Relaxed point defects in Hf9W4Se (P63/mmc)

Each is one defect in a periodic cell, named by the atoms that it adds and removes. Nearby atoms may have rearranged, and its site needn't be the most stable one. Unless it was free, the lattice is the bulk crystal's, which may come from another functional.

One Hf vacancy (Hf53Se6W24), relaxed in r2SCAN:
83
Lattice="8.7255 0 -8.6281 -4.3628 7.5565 -8.6281 4.3628 7.5565 8.6281" pbc="T T T"
W 4.392 7.569 -12.955
Hf 7.127 4.116 -10.791
W 2.927 6.732 -10.789
W 5.798 6.732 -10.781
Hf 0.005 6.902 -10.827
W 4.363 9.217 -10.785
Hf 5.977 11.66 -10.774
Hf 4.33 4.654 -9.046
Hf 1.786 9.018 -9.034
Hf 6.877 9.022 -9.041
W -4.333 7.567 -8.609
W 4.334 7.569 -8.615
Hf 8.751 2.925 -8.207
Hf -1.772 6.124 -8.21
Hf 1.773 6.124 -8.217
Hf 6.869 6.1 -8.205
Hf 4.338 10.478 -8.205
Hf 6.216 13.656 -8.206
W 7.28 0.835 -6.472
Hf 2.736 3.45 -6.476
Hf 5.943 3.445 -6.474
Se 0 4.963 -6.471
Se 8.721 5.051 -6.47
W 4.334 5.91 -6.475
Hf 8.722 8.228 -6.469
W -2.934 8.401 -6.469
W 2.934 8.401 -6.473
W 5.808 8.391 -6.471
Hf 1.592 11.001 -6.473
Hf 7.145 11.001 -6.469
Se 4.368 12.607 -6.472
W 8.754 13.466 -6.467
Hf -0.002 2.892 -4.724
Hf 8.75 2.922 -4.738
Hf -1.773 6.124 -4.725
Hf 1.772 6.124 -4.732
Hf 6.872 6.099 -4.736
Hf 10.558 6.085 -4.723
Hf 4.337 10.481 -4.736
Hf 2.53 13.644 -4.731
Hf 6.219 13.656 -4.737
W 4.333 7.567 -4.333
Hf 2.531 1.453 -3.9
Hf 6.211 1.466 -3.901
Hf 4.328 4.653 -3.911
Hf -1.786 9.018 -3.908
Hf 1.781 9.017 -3.91
Hf 6.882 9.021 -3.895
Hf 10.556 9.004 -3.891
Hf 0.004 12.176 -3.897
Hf 8.759 12.21 -3.896
Se 4.367 2.534 -2.182
Hf 1.606 4.108 -2.175
Hf 7.111 4.104 -2.168
W 2.915 6.727 -2.163
W 5.789 6.728 -2.167
Hf 8.726 6.877 -2.157
W 4.352 9.209 -2.166
Se 8.726 10.089 -2.157
Hf 5.962 11.672 -2.151
W 1.448 14.283 -2.151
W 0.01 1.652 -2.148
W 11.662 6.728 -2.147
Hf -0.005 6.902 -2.115
Se -0.004 10.09 -2.132
Hf 2.756 11.664 -2.139
Hf 2.582 1.46 -0.404
Hf 4.358 4.619 -0.417
Hf 1.832 9.009 -0.414
Hf 6.895 9.004 -0.423
Hf 10.569 9.021 -0.419
Hf 0.035 12.21 -0.404
W 4.362 7.544 0
Hf 1.833 6.088 0.417
Hf 6.893 6.085 0.409
Hf 4.364 10.448 0.41
Hf 2.771 3.445 2.159
W 4.363 5.88 2.157
Hf 8.729 8.228 2.155
W 2.924 8.371 2.159
W 5.802 8.371 2.155
Hf 1.627 11.006 2.162
W 4.363 7.544 4.314
